Relaxed structures: ScOBr on Sb2Te3

In the stack, the two sheets are strained by up to about 3% to share a cell.

The stack (Br22O22Sb20Sc22Te30), relaxed in r2SCAN+rVV10:
116
Lattice="8.5931 0 0 -2.9105 18.1539 0 0 0 30.7914" pbc="T T F"
Te 2.061 3.597 6.983
Te 6.356 3.601 6.984
Te -0.242 7.229 6.983
Te 4.054 7.23 6.982
Te 1.752 10.856 6.984
Te 6.045 10.86 6.985
Te -0.552 14.486 6.985
Te 3.744 14.489 6.986
Te -2.85 18.12 6.985
Te 1.448 18.118 6.985
Sb -0.067 2.395 8.691
Sb 4.225 2.401 8.691
Sb 1.925 6.031 8.692
Sb 6.22 6.029 8.686
Sb -0.368 9.66 8.694
Sb 3.92 9.666 8.689
Sb 1.624 13.296 8.699
Sb 5.924 13.29 8.693
Sb -0.676 16.921 8.698
Sb 3.616 16.922 8.691
Te 2.102 1.2 10.681
Te 6.403 1.21 10.689
Te -0.199 4.84 10.686
Te 4.096 4.847 10.677
Te 1.785 8.477 10.685
Te 6.087 8.479 10.694
Te -0.515 12.102 10.699
Te 3.781 12.107 10.697
Te 1.486 15.728 10.689
Te 5.785 15.729 10.701
Sb 4.274 0.019 12.693
Sb 8.559 0.018 12.682
Sb 1.965 3.651 12.661
Sb 6.253 3.655 12.673
Sb -0.347 7.285 12.665
Sb 3.959 7.288 12.685
Sb 1.661 10.914 12.702
Sb 5.948 10.914 12.694
Sb -0.64 14.54 12.699
Sb 3.657 14.543 12.712
Te 4.147 2.443 14.388
Te -0.159 2.476 14.365
Te 1.829 6.065 14.367
Te 6.111 6.096 14.384
Te -0.487 9.71 14.39
Te 3.816 9.704 14.416
Te 1.534 13.337 14.422
Te 5.821 13.357 14.419
Te -0.75 16.986 14.394
Te 3.534 16.988 14.415
Br 4.595 0.175 17.974
Br 8.227 1.794 18.014
Br 3.274 3.489 17.991
Br 6.962 5.106 17.993
Br 1.999 6.795 18.015
Br 5.639 8.418 17.974
Br 0.714 10.089 18.001
Br 4.312 11.723 17.978
Br -0.632 13.372 17.982
Br 3.01 15.025 17.978
Br -1.981 16.659 18.001
Sc 0.31 0.163 19.984
Sc 3.948 1.824 19.961
Sc 7.594 3.465 19.979
Sc 2.64 5.127 19.979
Sc 6.285 6.769 19.962
Sc 1.332 8.428 19.984
Sc 4.971 10.071 19.958
Sc 0.02 11.725 19.969
Sc 3.662 13.374 19.96
Sc -1.29 15.019 19.968
Sc 2.351 16.675 19.957
O 2.132 0.995 20.599
O 5.771 2.644 20.598
O 0.821 4.295 20.604
O 4.464 5.948 20.597
O -0.49 7.596 20.599
O 3.153 9.25 20.603
O 6.791 10.896 20.592
O 1.842 12.551 20.596
O 5.482 14.195 20.596
O 0.532 15.848 20.592
O 4.17 17.495 20.602
O 4.606 0.17 21.162
O 8.248 1.817 21.188
O 3.298 3.471 21.172
O 6.937 5.121 21.175
O 1.986 6.774 21.19
O 5.627 8.421 21.162
O 0.673 10.078 21.184
O 4.317 11.723 21.164
O -0.634 13.372 21.172
O 3.007 15.024 21.164
O -1.942 16.668 21.182
Sc 6.422 0.993 21.804
Sc 1.478 2.644 21.806
Sc 5.117 4.297 21.804
Sc 0.163 5.945 21.808
Sc 3.81 7.6 21.806
Sc -1.149 9.246 21.802
Sc 2.498 10.903 21.804
Sc 6.135 12.544 21.799
Sc 1.188 14.201 21.799
Sc 4.825 15.844 21.803
Sc -0.12 17.498 21.801
Br 2.133 0.994 23.778
Br 5.766 2.645 23.78
Br 0.822 4.293 23.783
Br 4.467 5.949 23.781
Br -0.491 7.595 23.781
Br 3.152 9.251 23.781
Br 6.785 10.891 23.777
Br 1.841 12.553 23.78
Br 5.485 14.194 23.779
Br 0.532 15.85 23.778
Br 4.172 17.497 23.78
